Relaxed crystal structures

Sr2NiZn2As3 (P63/mmc), relaxed in r2SCAN:
{"group": "P6_3/mmc", "cell": {"a": 4.153, "c": 23.551}, "sites": [["Sr", "4e", 0, 0, 0.156], ["Ni", "2c", "1/3", "2/3", 0.25], ["Zn", "4f", "1/3", "2/3", 0.5395], ["As", "2d", "1/3", "2/3", 0.75], ["As", "4f", "1/3", "2/3", 0.0709]]}

Ta2NiRu3Zn2 (Pn-3m), relaxed in r2SCAN:
{"group": "Pn-3m", "origin": 2, "cell": {"a": 6.094}, "sites": [["Ni", "2a", 0.25, 0.25, 0.25], ["Ta", "4b", 0, 0, 0], ["Zn", "4c", 0.5, 0.5, 0.5], ["Ru", "6d", 0.25, 0.75, 0.75]]}

Ta2Os3IrZn2 (Pn-3m), relaxed in r2SCAN:
{"group": "Pn-3m", "origin": 2, "cell": {"a": 6.186}, "sites": [["Ir", "2a", 0.25, 0.25, 0.25], ["Ta", "4b", 0, 0, 0], ["Zn", "4c", 0.5, 0.5, 0.5], ["Os", "6d", 0.25, 0.75, 0.75]]}

Hf2Rh3IrZn2 (Pn-3m), relaxed in r2SCAN:
{"group": "Pn-3m", "origin": 2, "cell": {"a": 6.234}, "sites": [["Ir", "2a", 0.25, 0.25, 0.25], ["Hf", "4b", 0, 0, 0], ["Zn", "4c", 0.5, 0.5, 0.5], ["Rh", "6d", 0.25, 0.75, 0.75]]}

Zn2Ge2Sb3As (C2), relaxed in r2SCAN:
{"group": "I2", "cell": {"a": 6, "b": 6.026, "c": 11.904, "beta": 89.63}, "sites": [["As", "2a", 0, 0, 0], ["Sb", "2b", 0.5, 0.4992, 0], ["Sb", "4c", -0.0066, 0.499, 0.7504], ["Zn", "4c", 0.2361, 0.764, 0.1189], ["Ge", "4c", 0.7621, 0.2368, 0.1215]]}

Ta2OsIr3Zn2 (P42/nnm), relaxed in r2SCAN:
{"group": "P4_2/nnm", "origin": 2, "cell": {"a": 5.938, "c": 6.736}, "sites": [["Ta", "4e", 0, 0, 0.5], ["Os", "2a", 0.25, 0.75, 0.25], ["Ir", "2b", 0.75, 0.25, 0.25], ["Ir", "4c", 0.25, 0.25, 0.25], ["Zn", "4f", 0, 0, 0]]}

Ta2ReIr3Zn2 (Pn-3m), no spin, relaxed in r2SCAN:
{"group": "Pn-3m", "origin": 2, "cell": {"a": 6.204}, "sites": [["Ta", "4b", 0, 0, 0], ["Re", "2a", 0.25, 0.25, 0.25], ["Ir", "6d", 0.25, 0.75, 0.75], ["Zn", "4c", 0.5, 0.5, 0.5]]}

Hf2Os3IrZn2 (Pn-3m), relaxed in r2SCAN:
{"group": "Pn-3m", "origin": 2, "cell": {"a": 6.271}, "sites": [["Ir", "2a", 0.25, 0.25, 0.25], ["Hf", "4b", 0, 0, 0], ["Zn", "4c", 0.5, 0.5, 0.5], ["Os", "6d", 0.25, 0.75, 0.75]]}

Ti2RhIr3Zn2 (Pn-3m), relaxed in r2SCAN:
{"group": "Pn-3m", "origin": 2, "cell": {"a": 6.073}, "sites": [["Rh", "2a", 0.25, 0.25, 0.25], ["Ti", "4b", 0, 0, 0], ["Zn", "4c", 0.5, 0.5, 0.5], ["Ir", "6d", 0.25, 0.75, 0.75]]}

Zr2RhIr3Zn2 (Pn-3m), relaxed in r2SCAN:
{"group": "Pn-3m", "origin": 2, "cell": {"a": 6.293}, "sites": [["Rh", "2a", 0.25, 0.25, 0.25], ["Zr", "4b", 0, 0, 0], ["Zn", "4c", 0.5, 0.5, 0.5], ["Ir", "6d", 0.25, 0.75, 0.75]]}

Li3CuZn2Ge2 (P-4m2), relaxed in r2SCAN:
{"group": "P-4m2", "cell": {"a": 4.26, "c": 6.139}, "sites": [["Zn", "1a", 0, 0, 0], ["Cu", "1b", 0.5, 0.5, 0], ["Zn", "1c", 0.5, 0.5, 0.5], ["Li", "1d", 0, 0, 0.5], ["Ge", "2g", 0, 0.5, 0.2463], ["Li", "2g", 0, 0.5, 0.7592]]}

Ta2Os3IrZn2 (P4/mmm), relaxed in r2SCAN:
{"group": "P4/mmm", "cell": {"a": 3.145, "c": 12.033}, "sites": [["Os", "1a", 0, 0, 0], ["Ta", "2h", 0.5, 0.5, 0.1385], ["Os", "2g", 0, 0, 0.2557], ["Zn", "2h", 0.5, 0.5, 0.3859], ["Ir", "1b", 0, 0, 0.5]]}

Ta2Os3IrZn2 (P-4m2), relaxed in r2SCAN:
{"group": "P-4m2", "cell": {"a": 4.375, "c": 6.187}, "sites": [["Ir", "1a", 0, 0, 0], ["Os", "1b", 0.5, 0.5, 0], ["Os", "1c", 0.5, 0.5, 0.5], ["Os", "1d", 0, 0, 0.5], ["Ta", "2g", 0, 0.5, 0.2531], ["Zn", "2g", 0, 0.5, 0.7504]]}
